Relaxed structures: amorphous SiO2/HfO2 with an oxide layer of 75% Zr and 25% V

Each slab has the added oxide between SiO2 below and HfO2 above. Learned potentials melted, quenched and relaxed it. DFT then relaxed only its middle, for up to 12 steps.

A slab (Hf24O113Si24V2Zr6), relaxed in r2SCAN:
169
Lattice="10.5 0 0 0 10.5 0 0 0 29" pbc="T T F"
O 7.79 6.24 5.069
O 4.939 6.402 5.121
O 10.41 6.859 5.059
O 6.233 4.165 5.294
O 9.533 4.225 5.399
O 2.525 7.428 5.444
O 0.733 9.463 5.431
O 2.498 0.951 5.609
Si 6.339 5.727 5.624
O 10.414 1.648 5.716
O 7.831 2.153 5.691
Si 9.263 5.832 5.652
Si 0.988 7.881 5.78
O 5.089 1.95 5.853
Si 1.001 0.464 6.057
Si 9.294 2.764 6.125
Si 6.422 2.822 6.162
Si 3.802 6.824 6.236
Si 3.625 1.691 6.521
O 2.949 3.075 7.007
O 6.349 5.993 7.231
O 4.55 7.909 7.201
O 3.467 5.588 7.269
O 9.305 6.053 7.276
O 0.857 7.606 7.382
O 1.061 4.887 7.619
O 0.977 0.293 7.663
O 9.174 3.035 7.749
O 6.599 3.22 7.749
O 7.126 8.416 7.706
O 3.947 0.714 7.754
Si 2.572 4.368 7.882
Si 5.906 7.375 7.936
Si 0.24 6.236 8.012
O 9.079 9.995 8.394
O 6.504 0.295 8.499
Si 7.905 3.385 8.726
Si 7.565 9.588 8.725
Si 4.979 0.534 9.003
Si 0.064 10.405 8.963
O 2.934 4.215 9.404
O 8.219 4.831 9.407
O 0.224 6.295 9.598
O 5.601 7.279 9.556
O 0.024 1.254 9.867
O 4.88 1.848 9.938
O 4.687 9.702 9.921
O 0.611 9.234 9.989
O 7.381 2.591 10.082
O 7.299 9.161 10.25
Si 5.776 8.626 10.488
Si 2.702 4.09 10.986
Si 8.185 5.181 10.985
V 5.8 2.853 11.108
Si 0.423 5.925 11.144
O 1.391 3.137 11.152
Si 0.577 1.771 11.294
O 7.838 6.699 11.335
O 1.936 5.456 11.534
O 4.163 3.751 11.566
O 9.716 4.906 11.624
Si 0.578 8.818 11.579
O 6.868 4.492 11.745
O 1.732 0.831 11.879
O 0.17 7.298 11.922
O 5.69 8.35 12.085
O 9.803 1.783 12.32
O 2.035 8.902 12.331
O 9.967 9.701 12.324
O 5.967 1.974 12.408
O 4.132 0.066 12.657
Zr 6.31 6.395 12.662
Si 2.573 10.36 12.828
O 7.58 0.129 12.871
Si 9.14 0.421 12.973
O 4.424 6.025 13.171
Zr 5.805 10.039 13.592
O 7.147 6.81 14.337
O 2.122 0.107 14.401
O 9.505 0.512 14.571
O 8.734 3.946 14.645
O 4.457 8.624 14.607
Zr 10.378 4.926 14.791
Zr 3.622 6.721 14.764
O 1.229 2.982 14.909
O 4.868 0.63 15.227
O 2.069 5.296 15.223
O 10.248 6.954 15.181
O 6.967 9.414 15.312
O 3.941 3.387 15.418
Hf 0.708 1.093 15.623
Si 2.432 3.781 15.744
O 2.184 8.16 15.77
Hf 3.56 9.83 16.015
O 7.235 1.706 16.114
O 4.896 6.384 16.122
Zr 6.655 7.394 16.164
V 0.545 8.001 16.277
Hf 5.255 2.245 16.371
O 10.41 9.607 16.355
Zr 8.353 10.403 16.411
Hf 8.276 3.459 16.525
O 9.784 1.946 16.726
O 10.17 4.576 16.687
O 7.652 5.561 16.743
O 2.132 0.561 17.042
O 2.112 3.516 17.32
O 8.092 8.499 17.324
O 4.587 9.104 17.508
O 6.231 3.557 17.647
O 0.645 7.363 17.825
O 4.468 1.52 17.993
Hf 0.431 3.764 18.409
O 8.637 0.197 18.524
O 6.018 7.012 18.565
O 8.804 3.497 18.676
Hf 7.326 5.559 18.707
Hf 2.556 1.21 19.024
O 0.526 1.934 19.314
O 8.744 6.698 19.35
Hf 8.443 8.656 19.339
Hf 4.766 8.426 19.362
Hf 5.367 2.827 19.502
O 3.034 7.312 19.555
Hf 8.736 1.752 19.729
O 0.527 5.209 19.697
O 3.347 2.832 19.81
Hf 1.121 7.214 19.818
O 6.824 1.627 19.931
O 3.338 10.091 19.94
O 10.365 8.978 20.002
O 6.644 9.277 20.03
O 6.492 4.422 20.105
O 1.538 3.033 21.663
O 5.036 3.032 21.663
O 8.537 3.032 21.664
O 1.535 8.283 21.665
O 5.038 8.283 21.666
O 8.537 8.283 21.666
O 1.538 0.308 21.859
O 5.04 0.307 21.859
O 8.537 0.307 21.864
O 1.541 5.558 21.856
O 5.037 5.557 21.86
O 8.538 5.556 21.863
Hf 3.288 4.443 22.148
Hf 6.787 4.444 22.148
Hf 10.289 4.444 22.147
Hf 3.288 9.695 22.148
Hf 6.788 9.693 22.153
Hf 10.288 9.693 22.151
Hf 1.539 1.78 23.246
Hf 5.039 1.778 23.247
Hf 8.538 1.779 23.248
Hf 1.54 7.028 23.247
Hf 5.037 7.028 23.249
Hf 8.539 7.028 23.249
O 3.288 3.072 23.619
O 6.784 3.071 23.619
O 10.289 3.07 23.617
O 3.284 8.322 23.618
O 6.787 8.321 23.624
O 10.288 8.318 23.621
O 3.289 0.632 23.673
O 6.787 0.631 23.678
O 10.289 0.631 23.674
O 3.289 5.881 23.675
O 6.786 5.882 23.673
O 10.291 5.879 23.672

A slab (Hf24O113Si24V2Zr6), relaxed in r2SCAN:
169
Lattice="10.5 0 0 0 10.5 0 0 0 29" pbc="T T F"
O 8.519 3.264 5.137
O 7.074 5.351 5.066
O 4.987 6.878 5.226
O 9.658 9.838 5.258
O 0.181 1.954 5.405
O 0.359 4.674 5.418
O 10.15 7.222 5.429
O 5.812 2.971 5.504
O 3.707 4.437 5.541
O 2.232 6.563 5.496
O 7.643 7.976 5.507
Si 7.146 3.866 5.734
Si 6.57 6.749 5.716
Si 9.993 3.36 5.829
Si 3.713 6.039 5.889
Si 9.18 8.419 5.933
Si 0.732 6.16 5.997
Si 0.029 0.477 6.057
O 3.584 1.677 6.149
Si 4.358 3.107 6.238
O 1.559 10.446 6.265
Si 2.772 0.63 7.108
O 6.54 6.491 7.305
O 9.819 3.483 7.44
O 7.267 3.893 7.359
O 9.779 0.637 7.502
O 3.912 6.239 7.493
O 0.684 6.24 7.627
O 9.44 8.628 7.552
O 3.672 9.899 7.709
O 4.418 3.445 7.808
O 2.139 1.494 8.336
Si 8.556 4.02 8.314
Si 5.299 6.483 8.317
O 8.817 5.601 8.637
Si 9.726 9.904 8.578
O 5.215 7.988 8.933
Si 10.283 6.21 9.003
Si 4.184 9.235 9.113
Si 4.458 3.9 9.326
O 0.694 9.957 9.333
O 5.408 5.243 9.388
O 8.379 2.95 9.506
O 8.668 0.095 9.632
O 2.944 4.346 9.598
Si 1.398 0.931 9.683
O 4.91 10.486 9.86
O 0.597 5.267 10.032
O 9.949 7.489 10.047
O 2.933 8.695 9.971
Si 8.991 1.616 10.218
O 0.124 1.793 10.207
O 4.761 2.629 10.301
Si 1.986 4.869 10.738
O 2.614 0.944 10.773
Si 4.268 1.142 10.803
O 2.712 6.057 11.575
Si 9.404 7.261 11.616
O 8.321 1.702 11.682
O 1.631 3.588 11.688
O 8.393 6.013 11.682
Zr 2.2 8.168 11.725
O 4.811 0.858 12.289
O 5.819 5.619 12.303
O 0.333 6.835 12.416
O 8.856 8.489 12.458
O 3.909 8.142 12.627
Si 7.333 5.515 12.845
Si 8.523 2.528 13.062
O 7.821 3.973 13.106
O 10.158 2.61 13.224
V 1.267 3.292 13.339
Hf 4.193 6.161 13.285
O 1.734 9.328 13.257
O 3.336 4.218 13.575
Si 0.707 6.35 13.967
Zr 5.558 0.706 14.088
O 2.071 2.047 14.106
O 0.687 4.74 14.145
O 7.995 1.563 14.241
O 7.446 6.494 14.155
O 2.217 6.828 14.216
O 5.432 2.598 14.516
Zr 8.324 8.429 14.484
O 6.839 9.755 14.512
Zr 3.07 8.821 14.66
Si 4.365 3.759 14.763
O 5.115 5.173 14.915
O 4.684 7.568 14.852
O 10.185 7.035 15.005
O 3.847 0.184 15.163
O 9.702 9.621 15.347
Hf 9.131 0.935 15.86
O 3.562 3.358 16.122
Zr 2.292 1.712 16.204
O 0.33 1.825 16.155
Hf 5.961 6.646 16.154
O 7.595 7.936 16.416
O 2.332 8.53 16.632
O 8.12 2.581 16.736
O 7.022 4.943 16.734
Zr 0.52 7.498 16.881
O 1.167 5.724 17.216
O 5.345 8.162 17.507
O 8.588 0.113 17.649
O 4.837 5.715 17.647
O 2.383 0.425 17.715
V 7.434 3.682 17.76
O 5.486 0.072 18.032
O 2.062 3.038 17.998
O 5.685 3.044 18.003
Hf 7.087 9.182 18.063
O 8.985 4.674 18.154
Hf 3.734 9.312 18.202
Hf 3.929 3.967 18.269
O 9.727 7.634 18.307
Hf 0.384 4.238 18.401
O 0.043 2.425 19.296
O 7.573 2.434 19.355
O 7.151 7.678 19.36
Hf 9.084 1.023 19.504
Hf 1.976 1.349 19.524
Hf 5.706 1.482 19.484
Hf 8.742 6.288 19.519
Hf 5.226 6.629 19.474
O 3.72 7.874 19.487
O 3.856 2.393 19.606
O 3.906 5.081 19.908
O 7.069 5.199 19.854
O 3.559 10.433 19.914
O 7.263 10.395 19.907
O 0.315 10.495 19.916
O 0.134 5.311 19.962
O 1.957 1.113 21.58
O 5.462 1.109 21.58
O 8.96 1.112 21.583
O 1.957 6.363 21.582
O 5.462 6.36 21.577
O 8.963 6.361 21.577
O 1.961 3.834 21.777
O 5.46 3.832 21.77
O 8.961 3.832 21.779
O 1.959 9.085 21.779
O 5.461 9.081 21.773
O 8.96 9.084 21.774
Hf 0.211 4.949 22.065
Hf 3.711 4.948 22.061
Hf 7.211 4.947 22.06
Hf 0.209 10.199 22.066
Hf 3.711 10.197 22.062
Hf 7.211 10.199 22.064
Hf 1.96 2.361 23.166
Hf 5.46 2.362 23.163
Hf 8.96 2.361 23.169
Hf 1.959 7.612 23.167
Hf 5.461 7.61 23.163
Hf 8.96 7.61 23.163
O 0.21 1.067 23.541
O 3.71 1.065 23.535
O 7.211 1.066 23.539
O 0.208 6.316 23.54
O 3.712 6.314 23.535
O 7.211 6.316 23.533
O 0.211 3.509 23.593
O 3.711 3.507 23.588
O 7.207 3.509 23.59
O 0.207 8.759 23.591
O 3.711 8.756 23.59
O 7.209 8.758 23.59

A slab (Hf24O113Si24V2Zr6), relaxed in r2SCAN:
169
Lattice="10.5 0 0 0 10.5 0 0 0 29" pbc="T T F"
O 1.726 0.815 5.061
O 8.563 4.352 5.114
O 8.873 7.211 5.194
O 9.904 9.843 5.182
O 4.494 1.259 5.259
O 7.326 1.817 5.385
O 9.898 2.016 5.419
O 2.766 3.223 5.442
Si 0.227 0.651 5.723
O 5.592 3.574 5.666
O 6.58 5.995 5.723
Si 2.967 1.622 5.753
Si 8.563 2.838 5.8
Si 8.208 5.837 5.77
Si 5.797 2.002 5.927
O 1.761 5.754 5.946
Si 9.53 8.482 6.009
Si 2.728 4.519 6.395
Si 5.654 4.928 6.531
O 0.451 7.987 6.563
O 4.114 5.325 6.657
Si 1.43 6.865 7.098
O 8.553 8.902 7.223
O 0.432 0.506 7.338
O 2.876 1.287 7.347
O 8.64 5.703 7.341
O 8.455 3.114 7.414
O 5.712 1.647 7.498
O 2.737 7.598 7.728
O 2.188 3.916 7.811
O 6.353 4.644 7.978
Si 7.969 4.474 8.188
Si 1.719 0.686 8.322
O 0.811 6.047 8.35
O 6.681 10.021 8.64
Si 8.082 9.222 8.72
Si 5.943 0.938 8.919
Si 1.532 4.774 9.034
O 2.202 9.76 8.983
Si 2.837 8.283 9.201
O 7.965 7.816 9.468
O 1.412 1.61 9.596
O 9.092 10.191 9.579
O 4.592 0.555 9.745
O 4.402 8.094 9.672
O 8.271 4.405 9.76
O 6.751 1.96 9.896
O 0.285 4.336 9.969
O 2.78 5.126 10.011
O 2.005 7.544 10.44
Si 9.449 4.828 10.782
Si 8.058 7.594 11.07
Si 1.467 1.304 11.196
Si 2.59 6.206 11.22
Si 4.949 7.866 11.211
Si 9.179 10.374 11.203
O 9.04 6.324 11.264
Si 4.396 0.327 11.354
Si 6.864 1.943 11.534
O 6.485 7.386 11.463
O 0.176 0.388 11.598
O 2.831 0.571 11.67
O 8.127 0.942 11.814
O 8.756 8.893 11.772
O 1.532 2.76 11.862
O 4.003 6.693 11.866
O 4.744 9.327 11.875
O 5.453 1.315 12.084
O 9.787 4.133 12.228
O 7.101 3.361 12.258
O 1.652 5.435 12.318
Si 0.885 4.006 12.641
O 7.975 7.13 14.011
Zr 7.137 4.174 14.115
O 0.956 3.57 14.178
O 6.158 9.117 14.691
O 5.965 2.803 14.778
O 5.909 5.559 14.877
O 8.831 9.641 14.932
V 7.668 8.307 15.048
O 10.47 5.809 15.224
O 8.55 3.815 15.478
O 1.039 8.325 15.717
Zr 10.459 3.313 15.814
O 4.107 0.591 16.066
O 0.111 1.278 16.075
V 0.199 6.955 16.324
Zr 10.239 9.884 16.288
Zr 5.185 2.221 16.438
Zr 5.055 6.035 16.526
Zr 5.27 9.526 16.455
O 6.743 7.681 16.604
O 3.988 7.777 16.648
O 9.19 7.78 16.596
O 4.199 4.176 16.726
O 6.625 0.721 16.771
O 1.176 4.293 17.038
O 0.946 6.735 17.998
O 9.02 9.806 18.045
O 1.228 9.65 18.212
O 3.855 2.239 18.269
O 8.982 2.611 18.265
O 6.413 2.735 18.287
Hf 2.679 4.033 18.258
O 6.268 5.785 18.269
O 8.881 5.932 18.373
O 3.506 5.978 18.436
Hf 7.81 7.752 18.43
O 6.47 9.424 18.42
O 3.842 9.617 18.354
Hf 7.737 0.892 18.491
O 1.378 2.302 18.541
Hf 2.692 7.849 18.471
Hf 2.602 0.707 18.815
Hf 7.842 4.269 18.78
Hf 10.483 6.076 19.792
Hf 10.426 9.589 19.838
Hf 5.161 2.492 19.924
Hf 10.416 2.563 19.86
Hf 5.053 5.946 19.931
O 9.331 7.894 19.87
Hf 5.195 9.475 19.948
O 9.335 0.811 20.037
O 4.059 4.153 20.044
O 4.067 7.773 20.045
O 1.341 4.451 20.072
O 6.627 0.826 20.228
O 9.312 4.284 20.186
O 6.625 7.649 20.248
O 4.062 0.741 20.276
O 1.396 7.78 20.264
O 1.373 0.626 20.402
O 6.599 4.267 20.376
O 0.239 2.514 21.974
O 5.489 2.514 21.98
O 0.237 6.016 21.976
O 5.487 6.017 21.98
O 0.237 9.514 21.975
O 5.486 9.515 21.981
O 2.768 2.515 22.174
O 8.017 2.516 22.177
O 2.766 6.015 22.174
O 8.014 6.018 22.178
O 2.765 9.515 22.175
O 8.014 9.516 22.178
Hf 1.654 0.766 22.458
Hf 6.903 0.766 22.466
Hf 1.655 4.263 22.459
Hf 6.905 4.266 22.464
Hf 1.653 7.765 22.459
Hf 6.901 7.767 22.468
Hf 4.24 2.514 23.564
Hf 9.492 2.515 23.562
Hf 4.238 6.014 23.565
Hf 9.491 6.016 23.562
Hf 4.237 9.515 23.565
Hf 9.49 9.515 23.562
O 0.285 0.766 23.93
O 5.534 0.765 23.937
O 0.286 4.263 23.93
O 5.535 4.264 23.935
O 0.285 7.766 23.933
O 5.533 7.765 23.94
O 3.093 0.766 23.988
O 8.345 0.766 23.991
O 3.094 4.265 23.988
O 8.346 4.268 23.99
O 3.092 7.765 23.986
O 8.345 7.767 23.991

A slab (Hf24O113Si24V2Zr6), relaxed in r2SCAN:
169
Lattice="10.5 0 0 0 10.5 0 0 0 29" pbc="T T F"
O 9.453 1.031 5.084
O 2.692 1.472 5.096
O 0.976 9.902 5.076
O 3.265 4.152 5.318
O 4.354 6.725 5.342
O 9.105 8.671 5.282
O 3.424 9.337 5.269
O 8.498 3.562 5.465
Si 9.963 10.041 5.595
O 0.69 3.065 5.714
Si 2.359 10.477 5.691
Si 2.338 2.895 5.846
O 5.934 4.643 5.753
O 8.193 6.123 5.809
Si 9.647 2.476 5.878
Si 4.397 5.188 5.957
Si 4.208 8.184 6.089
Si 7.524 4.675 6.193
Si 8.807 7.499 6.415
O 5.645 8.907 6.367
O 9.979 10.101 7.217
O 2.252 0.192 7.323
O 10.143 7.243 7.279
O 9.347 2.107 7.442
O 2.799 2.696 7.403
O 3.351 7.867 7.442
O 3.961 5.355 7.525
O 7.769 8.031 7.522
O 7.481 0.161 7.569
Si 6.704 9.219 7.552
O 7.533 4.379 7.78
Si 9.003 0.622 7.999
Si 2.952 1.328 8.267
Si 3.072 6.487 8.277
O 1.5 6.109 8.411
O 4.458 0.77 8.531
Si 0.128 6.921 8.767
O 6.742 1.971 8.949
Si 7.203 3.503 9.087
O 6.109 9.546 9.072
Si 5.828 0.657 9.388
O 9.514 6.043 9.523
O 9.15 0.345 9.565
O 0.331 8.327 9.604
O 3.744 6.753 9.719
O 2.275 1.191 9.764
O 6.008 4.312 9.831
O 8.562 3.604 9.982
V 9.982 9.602 10.535
Si 9.026 5.012 10.679
O 5.719 0.9 10.996
Si 3.673 6.227 11.245
Si 2.04 0.669 11.295
O 2.676 4.966 11.255
Si 6.256 4.736 11.379
O 0.507 0.194 11.479
O 7.697 5.486 11.493
O 8.905 8.944 11.453
O 10.258 4.803 11.658
O 5.112 5.752 11.832
O 2.853 9.991 12.057
O 2.377 2.054 12.162
O 6.267 3.319 12.191
O 3.18 7.433 12.18
Si 6.062 1.712 12.363
Zr 1.385 4.149 12.503
Si 2.665 8.675 13.065
O 7.211 1.1 13.294
O 4.745 1.544 13.32
Si 3.309 2.148 13.543
O 0.193 2.868 13.643
O 1.181 8.352 13.616
O 3.179 3.698 13.897
O 1.454 5.469 13.982
O 8.928 7.472 14.046
O 3.588 8.868 14.39
O 2.508 1.267 14.652
Zr 0.206 6.947 14.692
O 6.102 8.264 14.678
Si 9.967 3.321 14.954
O 4.221 6.352 14.964
O 9.501 4.881 15.138
Si 4.63 7.938 15.212
Zr 7.131 1.089 15.295
O 8.613 2.601 15.458
Zr 7.897 8.152 15.515
Zr 2.904 5.086 15.562
O 8.281 10.111 15.807
O 6.16 3.196 15.944
O 5.58 0.165 16.125
V 1.892 1.74 16.202
O 0.583 2.965 16.203
Zr 7.718 4.472 16.295
O 1.539 6.383 16.326
O 1.106 0.218 16.377
O 7.018 6.361 16.373
O 3.221 2.991 16.483
O 9.744 7.499 16.536
O 4.59 8.036 16.874
O 4.043 5.125 17.532
Hf 5.019 3.173 17.629
O 9.017 4.179 17.824
O 6.867 1.517 18.028
Hf 5.621 6.624 17.98
Hf 5.722 10.303 18.023
O 4.322 1.335 18.099
Hf 0.429 6.918 18.052
O 6.829 8.44 18.081
O 1.75 8.508 18.097
O 1.754 1.673 18.17
O 6.51 4.685 18.157
Hf 0.596 10.264 18.293
O 1.228 4.929 18.368
O 9.729 1.25 18.581
Hf 0.201 3.159 18.61
O 9.776 8.937 18.879
O 9.257 6.483 19.276
O 4.073 3.364 19.547
Hf 2.881 5.034 19.541
O 4.135 6.767 19.48
O 4.275 9.906 19.536
Hf 8.046 4.825 19.611
Hf 8.1 8.248 19.633
Hf 3.114 1.516 19.68
Hf 8.04 1.594 19.659
Hf 2.979 8.41 19.686
O 6.812 6.605 20.017
O 7.181 10.207 20.023
O 9.396 3.288 20.099
O 1.619 6.759 20.102
O 1.675 10.297 20.061
O 1.642 3.146 20.154
O 6.855 3.155 20.181
O 2.803 1.445 21.76
O 8.053 1.445 21.762
O 2.802 4.939 21.758
O 8.052 4.941 21.763
O 2.801 8.444 21.756
O 8.05 8.443 21.761
O 5.524 1.44 21.95
O 0.275 1.448 21.956
O 0.273 4.943 21.954
O 5.524 4.937 21.955
O 0.273 8.444 21.956
O 5.523 8.439 21.952
Hf 1.392 3.196 22.244
Hf 6.642 3.189 22.243
Hf 1.387 6.693 22.24
Hf 6.638 6.689 22.244
Hf 1.389 10.195 22.242
Hf 6.64 10.191 22.243
Hf 4.057 1.439 23.343
Hf 9.305 1.444 23.347
Hf 4.053 4.937 23.344
Hf 9.305 4.942 23.347
Hf 4.051 8.438 23.341
Hf 9.302 8.442 23.346
O 2.761 3.193 23.719
O 8.011 3.193 23.72
O 2.757 6.694 23.711
O 8.007 6.696 23.718
O 2.759 10.19 23.715
O 8.008 10.193 23.718
O 5.204 3.186 23.769
O 10.453 3.196 23.773
O 5.198 6.687 23.767
O 10.449 6.692 23.769
O 5.201 10.189 23.765
O 10.45 10.194 23.767

A slab (Hf24O113Si24V2Zr6), relaxed in r2SCAN:
169
Lattice="10.5 0 0 0 10.5 0 0 0 30" pbc="T T F"
O 9.097 1.572 5.481
O 8.231 4.339 5.57
O 7.171 6.848 5.572
O 8.261 9.441 5.627
O 0.413 10.182 5.871
Si 9.341 0.075 6.133
O 5.529 4.785 6.242
O 3.192 10.084 6.223
Si 8.939 3.014 6.273
Si 7.1 5.345 6.252
Si 7.196 8.347 6.259
O 5.653 8.899 6.277
O 5.599 0.946 6.456
O 2.897 3.779 6.695
O 10.487 3.394 6.784
Si 4.717 10.113 6.842
Si 1.708 10.411 6.854
O 1.726 1.472 7.293
O 7.702 2.66 7.297
Si 4.393 4.19 7.3
Si 1.526 3.075 7.358
Si 6.295 1.896 7.594
O 9.164 0.213 7.75
O 7.541 5.536 7.811
O 7.702 8.119 7.789
O 5.116 2.912 7.996
O 1.435 9.415 8.111
O 4.138 5.215 8.533
O 4.487 10.1 8.451
O 6.744 0.899 8.786
Si 7.386 6.855 8.755
O 3.295 7.642 8.783
O 1.603 3.578 8.891
Si 8.28 0.438 9.071
O 5.848 6.997 9.254
Si 4.324 6.559 9.387
Si 2.215 8.715 9.37
O 8.484 6.729 9.907
O 8.642 1.723 9.975
O 8.19 9.7 10.134
Si 4.465 10.377 10.069
O 0.644 1.309 10.178
Si 1.206 2.866 10.271
O 1.176 7.852 10.264
O 2.993 9.74 10.379
O 4.505 1.434 10.585
O 5.629 9.521 10.82
Si 9.832 1.853 11.015
O 10.352 3.413 11.024
O 4.141 6.419 10.989
O 2.352 2.774 11.327
Si 7.151 9.411 11.371
Si 8.561 6.718 11.518
O 1.857 5.559 11.631
Si 3.856 2.431 11.716
Si 1.137 7.048 11.666
O 4.323 4.007 11.843
O 8.137 5.248 12.012
Si 3.46 5.375 12.017
O 7.566 7.947 11.983
O 10.07 6.97 12.061
O 9.559 1.206 12.461
O 7.268 10.484 12.589
O 7.433 2.673 12.741
O 1.985 7.882 12.786
O 3.847 1.714 13.129
Si 8.095 1.247 13.185
Si 7.657 4.24 13.182
O 6.249 4.872 13.628
O 3.512 5.912 13.6
Si 2.968 7.466 14.008
O 4.439 8.132 14.173
O 8.706 4.187 14.421
O 8.264 1.072 14.783
O 5.363 0.433 15.058
Hf 3.811 1.535 15.07
O 4.11 3.683 15.201
Zr 5.411 5.545 15.233
O 2.165 7.694 15.386
O 2.315 0.224 15.452
O 6.74 7.243 15.636
Zr 5.565 9.058 15.566
O 1.656 4.129 16.229
O 6.673 4.575 16.333
Zr 8.515 4.052 16.387
O 7.503 9.599 16.386
V 7.997 0.911 16.573
Hf 8.534 7.765 16.56
Zr 1.942 9.278 16.633
V 3.167 4.019 16.7
O 6.756 1.869 16.838
O 9.335 2.139 16.928
O 4.067 5.605 16.906
O 9.32 5.87 16.874
O 4.194 8.992 16.93
O 10.199 8.965 16.912
O 3.655 2.195 17.086
O 2.547 10.168 18.443
O 8.24 0.413 18.522
O 8.25 7.668 18.489
O 8.325 3.978 18.632
O 3.057 4.053 18.647
O 0.329 3.958 18.833
O 3.04 7.398 18.774
O 5.593 7.434 18.837
O 5.349 0.433 18.892
O 0.231 0.494 18.913
O 5.567 3.976 18.874
Hf 4.439 2.282 18.963
Zr 9.666 5.694 19.044
O 0.289 7.44 18.972
Zr 9.602 2.215 19.075
Hf 4.32 5.763 19.07
Hf 4.272 9.092 19.054
Hf 9.67 9.258 19.076
O 2.908 2.056 20.225
Hf 1.749 0.338 20.281
Hf 6.918 0.44 20.265
Hf 1.741 3.92 20.298
Hf 6.997 3.98 20.287
Hf 6.979 7.505 20.3
O 8.175 5.793 20.407
Hf 1.782 7.412 20.358
O 8.136 2.171 20.46
O 8.174 9.241 20.478
O 2.937 5.641 20.58
O 5.668 2.214 20.747
O 2.968 9.17 20.672
O 5.666 9.185 20.746
O 0.428 2.229 20.77
O 0.422 5.633 20.766
O 5.67 5.716 20.754
O 0.402 9.204 20.757
O 1.56 0.438 22.424
O 6.812 0.446 22.431
O 1.563 3.942 22.426
O 6.813 3.936 22.431
O 1.562 7.44 22.43
O 6.812 7.44 22.43
O 4.285 0.442 22.62
O 9.533 0.44 22.62
O 4.285 3.939 22.624
O 9.535 3.942 22.622
O 4.286 7.44 22.625
O 9.533 7.441 22.623
Hf 0.149 2.191 22.906
Hf 5.402 2.191 22.916
Hf 0.15 5.691 22.912
Hf 5.399 5.689 22.914
Hf 0.15 9.191 22.91
Hf 5.399 9.192 22.912
Hf 2.813 0.439 24.01
Hf 8.065 0.44 24.014
Hf 2.813 3.938 24.012
Hf 8.065 3.939 24.015
Hf 2.814 7.439 24.013
Hf 8.064 7.44 24.014
O 1.519 2.191 24.38
O 3.96 2.188 24.438
O 6.77 2.193 24.394
O 9.213 2.189 24.435
O 1.519 5.691 24.387
O 3.961 5.689 24.438
O 6.77 5.692 24.387
O 9.211 5.69 24.438
O 1.519 9.194 24.385
O 3.96 9.19 24.436
O 6.769 9.194 24.385
O 9.211 9.191 24.438
